Relaxed crystal structures

Co3PtO6 (R3), relaxed in r2SCAN+U:
{"group": "R3", "cell": {"a": 5.038, "c": 13.567}, "sites": [["Pt", "3a", 0, 0, 0.155], ["Co", "3a", 0, 0, 0.3574], ["Co", "3a", 0, 0, 0.6382], ["Co", "3a", 0, 0, 0.8382], ["O", "9b", 0.3246, 0.0208, 0.2441], ["O", "9b", 0.6995, 0.9944, 0.7508]]}
